Relaxed point defects in InSiTe3 (P-31m)

Each is one defect in a periodic cell, named by the atoms that it adds and removes. Nearby atoms may have rearranged, and its site needn't be the most stable one. Unless it was free, the lattice is the bulk crystal's, which may come from another functional.

One interstitial F atom (FIn10Si10Te30, charge +3), loosely relaxed in r2SCAN+rVV10:
51
Lattice="-3.5382 -6.1283 7.2124 -10.6146 6.1283 0 -10.6146 -6.1283 -7.2124" pbc="T T T"
Si -10.727 -6.074 -5.994
Te -17.681 -1.718 -5.408
F -19.845 0.217 -5.373
Te -11.834 -3.951 -5.284
Te -14.956 -2.231 -5.06
Te -20.019 -5.891 -2.067
Te -19.951 -1.863 -1.978
Te -12.95 -10.135 -1.873
Te -16.474 -8.189 -1.918
Te -13.035 -6.065 -1.874
Te -9.425 -3.948 -1.881
Te -5.903 -2.049 -1.88
Te -16.566 -0.001 -1.867
Te -13.056 2.087 -1.919
Te -16.522 -4.012 -1.784
Te -12.927 -2.05 -1.832
Te -9.508 0.081 -1.848
Si -17.677 -6.144 -1.126
Si -10.635 -6.006 -1.129
Si -14.179 0.001 -1.111
Si -7.112 0.025 -1.138
In -21.133 -3.766 -0.206
In -14.154 -8.074 0.019
In -7.095 -4.071 0.008
In -3.568 -2.065 0.02
In -10.776 2.05 -0.009
In -14.106 -4.022 0.052
In -17.665 -1.967 0.064
In -10.603 -2.019 0.053
Si -17.721 -6.098 1.198
Si -10.609 -6.11 1.183
Si -14.191 0.033 1.201
Si -6.966 0.028 1.171
Te -11.805 -8.216 1.897
Te -8.207 -6.109 1.924
Te -19.169 -4.205 1.941
Te -4.752 -4.003 1.94
Te -8.238 -1.988 1.947
Te -11.772 0.013 1.939
Te -4.589 0.049 1.917
Te -15.328 -6.075 1.955
Te -11.789 -4.037 1.973
Te -15.352 -2.073 1.955
Te -11.785 4.057 1.972
Te -8.366 1.92 2.193
Te -9.273 -4.191 5.136
Te -13.197 -2.108 5.193
Te -5.893 -6.169 5.311
Si -14.132 0.054 6.115
In -10.623 -2.019 6.201
In -6.988 -4.151 7.121

One interstitial F atom (FIn10Si10Te30, charge +2, atomic moments summing to 0.6 μB), loosely relaxed in r2SCAN+rVV10:
51
Lattice="-3.5382 -6.1283 7.2124 -10.6146 6.1283 0 -10.6146 -6.1283 -7.2124" pbc="T T T"
Si -10.823 -6.058 -5.982
Te -11.916 -3.918 -5.313
Te -17.594 -1.201 -5.268
F -19.952 0.241 -5.275
Te -15.025 -2.128 -5.101
Te -20.006 -5.971 -2.088
Te -19.932 -1.87 -2.037
Te -12.958 -10.169 -1.874
Te -16.489 -8.211 -1.926
Te -13.017 -6.077 -1.921
Te -16.505 -4.018 -1.866
Te -9.428 -3.966 -1.891
Te -5.895 -2.06 -1.896
Te -9.511 0.03 -1.859
Te -13.007 2.088 -1.861
Te -12.898 -2.039 -1.825
Te -16.535 -0.003 -1.818
Si -17.656 -6.134 -1.164
Si -10.621 -6.037 -1.161
Si -14.141 0.007 -1.076
Si -7.126 -0.013 -1.119
In -21.06 -3.817 -0.297
In -14.148 -8.097 -0.03
In -7.098 -4.076 0.008
In -14.092 -4.041 -0.006
In -3.592 -2.074 0.047
In -17.645 -2.02 0.074
In -10.597 -2.035 0.086
In -10.668 2.023 0.053
Si -10.608 -6.16 1.15
Si -17.636 -6.071 1.157
Si -14.175 0.003 1.232
Si -7.064 -0.007 1.194
Te -11.783 -8.299 1.819
Te -15.248 -6.052 1.893
Te -8.215 -6.139 1.911
Te -19.017 -4.093 1.868
Te -15.331 -2.112 1.949
Te -8.24 -2.097 1.946
Te -4.66 0.043 1.908
Te -11.798 -4.097 1.955
Te -4.766 -4.046 1.953
Te -11.77 -0.009 1.975
Te -8.397 1.942 2.039
Te -11.834 4.06 1.975
Te -9.384 -4.126 5.227
Te -13.149 -2.092 5.244
Te -5.923 -6.168 5.315
Si -14.163 0.04 6.133
In -10.659 -1.96 6.478
In -7.074 -4.159 7.11
